Relaxed surfaces of IrPt2Ni9 (C2/m)

Miller indices refer to the conventional cell with roughly a = 8.1 Å, b = 3.6 Å, c = 10.8 Å, beta = 116.5°. A slab's termination, or an adsorbate's site, needn't be the most stable one. Unless it was free, the lattice is the bulk crystal's, which may come from another functional.

A (31-3) slab (5 Ir, 45 Ni and 10 Pt atoms, net moment 47.1 μB), relaxed in r2SCAN:
60
Lattice="6.7608 0 0 1.9067 10.031 0 0 0 22.7201" pbc="T T F"
Ni 5.297 0.256 7.235
Ni 1 1.118 7.237
Ni 3.371 1.913 7.218
Pt 5.787 2.789 7.182
Ni 1.437 3.597 7.216
Ni 3.884 4.486 7.206
Ni 6.251 5.294 7.201
Pt 1.925 6.136 7.183
Ni 4.337 6.98 7.189
Ni 6.739 7.836 7.192
Ni 2.401 8.65 7.231
Ir 4.814 9.474 7.253
Ir 6.761 0.005 9.269
Ni 2.414 0.819 9.283
Ni 4.845 1.666 9.302
Ni 0.486 2.477 9.285
Pt 2.89 3.339 9.27
Ni 5.302 4.177 9.266
Ni 0.961 5.02 9.264
Ni 3.37 5.854 9.26
Pt 5.783 6.695 9.272
Ni 8.187 7.551 9.259
Ni 3.828 8.374 9.251
Ni 6.261 9.223 9.276
Ni 5.28 8.103 11.349
Ni 7.686 8.917 11.334
Ir 3.857 0.552 11.36
Ni 6.268 1.367 11.362
Ni 1.934 2.218 11.386
Ni 4.339 3.032 11.371
Pt 6.745 3.902 11.351
Ni 2.4 4.722 11.364
Ni 4.81 5.568 11.36
Ni 7.22 6.413 11.356
Pt 2.875 7.233 11.37
Ni 3.352 9.768 11.358
Ni 5.3 0.286 13.437
Ni 3.358 1.912 13.444
Pt 3.837 4.44 13.449
Pt 6.73 7.796 13.45
Ni 2.373 8.658 13.435
Ni 4.775 9.469 13.418
Ir 0.953 1.099 13.451
Ni 5.792 2.761 13.469
Ni 1.433 3.584 13.461
Ni 6.25 5.281 13.46
Ni 1.898 6.115 13.456
Ni 4.318 6.958 13.454
Ni 2.417 0.848 15.485
Ir 4.806 1.661 15.467
Ni 7.219 2.485 15.489
Ni 2.88 3.299 15.528
Ni 5.283 4.155 15.531
Pt 7.695 4.999 15.537
Ni 3.369 5.841 15.519
Ni 5.736 6.649 15.514
Ni 8.183 7.538 15.504
Pt 3.833 8.346 15.538
Ni 6.249 9.222 15.502
Ni 8.62 10.017 15.483

A (31-3) slab with H2O added as an adsorbate (2 H, 5 Ir, 45 Ni, 1 O and 10 Pt atoms, net moment 47.2 μB), relaxed in r2SCAN with the first 36 atoms held:
63
Lattice="6.7608 0 0 1.9067 10.031 0 0 0 22.7201" pbc="T T F"
Pt 5.787 2.789 5.932
Pt 1.925 6.136 5.933
Ni 4.337 6.98 5.939
Ni 6.739 7.836 5.942
Ni 5.297 0.256 5.985
Ni 1 1.118 5.987
Ni 3.371 1.913 5.968
Ni 1.437 3.597 5.966
Ni 3.884 4.486 5.956
Ni 6.251 5.294 5.951
Ni 2.401 8.65 5.981
Ir 4.814 9.474 6.003
Ir 6.761 0.005 8.019
Ni 2.414 0.819 8.033
Ni 0.486 2.477 8.035
Pt 2.89 3.339 8.02
Ni 5.302 4.177 8.016
Ni 0.961 5.02 8.014
Ni 3.37 5.854 8.01
Pt 5.783 6.695 8.022
Ni 8.187 7.551 8.009
Ni 3.828 8.374 8.001
Ni 6.261 9.223 8.026
Ni 4.845 1.666 8.052
Ir 3.857 0.552 10.11
Ni 6.268 1.367 10.112
Ni 1.934 2.218 10.136
Ni 4.339 3.032 10.121
Pt 6.745 3.902 10.101
Ni 2.4 4.722 10.114
Ni 4.81 5.568 10.11
Ni 7.22 6.413 10.106
Pt 2.875 7.233 10.12
Ni 5.28 8.103 10.099
Ni 7.686 8.917 10.084
Ni 3.352 9.768 10.108
Ni 5.3 0.285 12.184
Ir 0.953 1.097 12.196
Ni 3.358 1.913 12.191
Ni 5.795 2.761 12.216
Ni 1.437 3.585 12.202
Pt 3.839 4.441 12.194
Ni 6.253 5.284 12.202
Ni 1.903 6.13 12.228
Ni 4.32 6.962 12.193
Pt 6.742 7.794 12.218
Ni 2.369 8.649 12.2
Ni 4.776 9.469 12.161
Ni 6.717 0.011 14.225
Ni 2.41 0.858 14.233
Ir 4.802 1.671 14.215
Ni 7.216 2.485 14.237
Ni 5.712 6.629 14.246
Ni 6.23 9.25 14.241
Ni 2.876 3.305 14.275
Ni 5.274 4.157 14.279
Pt 7.684 4.981 14.281
Ni 3.37 5.836 14.252
Pt 3.844 8.353 14.277
Ni 8.145 7.553 14.374
O 8.168 7.557 16.484
H 1.349 6.613 16.69
H 2.324 7.809 16.674

A (31-3) slab with NH3 added as an adsorbate (3 H, 5 Ir, 1 N, 45 Ni and 10 Pt atoms, net moment 47.1 μB), relaxed in r2SCAN with the first 36 atoms held:
64
Lattice="6.7608 0 0 1.9067 10.031 0 0 0 22.7201" pbc="T T F"
Pt 5.787 2.789 5.932
Pt 1.925 6.136 5.933
Ni 4.337 6.98 5.939
Ni 6.739 7.836 5.942
Ni 5.297 0.256 5.985
Ni 1 1.118 5.987
Ni 3.371 1.913 5.968
Ni 1.437 3.597 5.966
Ni 3.884 4.486 5.956
Ni 6.251 5.294 5.951
Ni 2.401 8.65 5.981
Ir 4.814 9.474 6.003
Ir 6.761 0.005 8.019
Ni 2.414 0.819 8.033
Ni 0.486 2.477 8.035
Pt 2.89 3.339 8.02
Ni 5.302 4.177 8.016
Ni 0.961 5.02 8.014
Ni 3.37 5.854 8.01
Pt 5.783 6.695 8.022
Ni 8.187 7.551 8.009
Ni 3.828 8.374 8.001
Ni 6.261 9.223 8.026
Ni 4.845 1.666 8.052
Ir 3.857 0.552 10.11
Ni 6.268 1.367 10.112
Ni 1.934 2.218 10.136
Ni 4.339 3.032 10.121
Pt 6.745 3.902 10.101
Ni 2.4 4.722 10.114
Ni 4.81 5.568 10.11
Ni 7.22 6.413 10.106
Pt 2.875 7.233 10.12
Ni 5.28 8.103 10.099
Ni 7.686 8.917 10.084
Ni 3.352 9.768 10.108
Ni 5.302 0.286 12.178
Ir 0.952 1.097 12.195
Ni 3.358 1.913 12.19
Ni 5.795 2.762 12.215
Ni 1.436 3.588 12.205
Pt 3.839 4.442 12.193
Ni 6.254 5.286 12.201
Ni 1.905 6.137 12.235
Ni 4.321 6.964 12.192
Pt 6.748 7.793 12.223
Ni 2.369 8.648 12.205
Ni 4.774 9.467 12.157
Ni 6.712 0.016 14.219
Ni 2.408 0.863 14.232
Ir 4.8 1.673 14.22
Ni 7.214 2.486 14.237
Ni 5.709 6.626 14.239
Ni 6.224 9.262 14.222
Ni 2.876 3.306 14.274
Ni 5.271 4.157 14.276
Pt 7.682 4.982 14.278
Ni 3.369 5.839 14.252
Pt 3.847 8.356 14.273
Ni 8.136 7.561 14.422
N 8.113 7.614 16.447
H 1.348 6.665 16.809
H 2.178 8.089 16.796
H 7.292 8.095 16.799

A (31-3) slab with NH3 added as an adsorbate (3 H, 5 Ir, 1 N, 45 Ni and 10 Pt atoms, net moment 46.4 μB), relaxed in r2SCAN with the first 36 atoms held:
64
Lattice="6.7608 0 0 1.9067 10.031 0 0 0 22.7201" pbc="T T F"
Pt 5.787 2.789 5.932
Pt 1.925 6.136 5.933
Ni 4.337 6.98 5.939
Ni 6.739 7.836 5.942
Ni 5.297 0.256 5.985
Ni 1 1.118 5.987
Ni 3.371 1.913 5.968
Ni 1.437 3.597 5.966
Ni 3.884 4.486 5.956
Ni 6.251 5.294 5.951
Ni 2.401 8.65 5.981
Ir 4.814 9.474 6.003
Ir 6.761 0.005 8.019
Ni 2.414 0.819 8.033
Ni 0.486 2.477 8.035
Pt 2.89 3.339 8.02
Ni 5.302 4.177 8.016
Ni 0.961 5.02 8.014
Ni 3.37 5.854 8.01
Pt 5.783 6.695 8.022
Ni 8.187 7.551 8.009
Ni 3.828 8.374 8.001
Ni 6.261 9.223 8.026
Ni 4.845 1.666 8.052
Ir 3.857 0.552 10.11
Ni 6.268 1.367 10.112
Ni 1.934 2.218 10.136
Ni 4.339 3.032 10.121
Pt 6.745 3.902 10.101
Ni 2.4 4.722 10.114
Ni 4.81 5.568 10.11
Ni 7.22 6.413 10.106
Pt 2.875 7.233 10.12
Ni 5.28 8.103 10.099
Ni 7.686 8.917 10.084
Ni 3.352 9.768 10.108
Ni 5.3 0.307 12.191
Ir 0.946 1.109 12.192
Ni 3.382 1.909 12.203
Ni 5.783 2.748 12.228
Ni 1.434 3.591 12.202
Pt 3.84 4.436 12.191
Ni 6.255 5.283 12.204
Ni 1.904 6.118 12.203
Ni 4.323 6.962 12.2
Pt 6.737 7.8 12.195
Ni 2.381 8.663 12.185
Ni 4.783 9.479 12.163
Ni 2.4 0.849 14.209
Ni 0.482 2.492 14.219
Ni 5.287 4.186 14.248
Ni 8.187 7.54 14.249
Ni 6.252 9.212 14.219
Ni 8.639 10.011 14.211
Ir 4.808 1.66 14.33
Ni 2.87 3.315 14.253
Pt 7.698 5.007 14.29
Ni 3.373 5.85 14.261
Ni 5.743 6.657 14.263
Pt 3.839 8.346 14.291
N 4.788 1.665 16.51
H 5.269 0.848 16.866
H 3.835 1.659 16.854
H 5.254 2.496 16.855
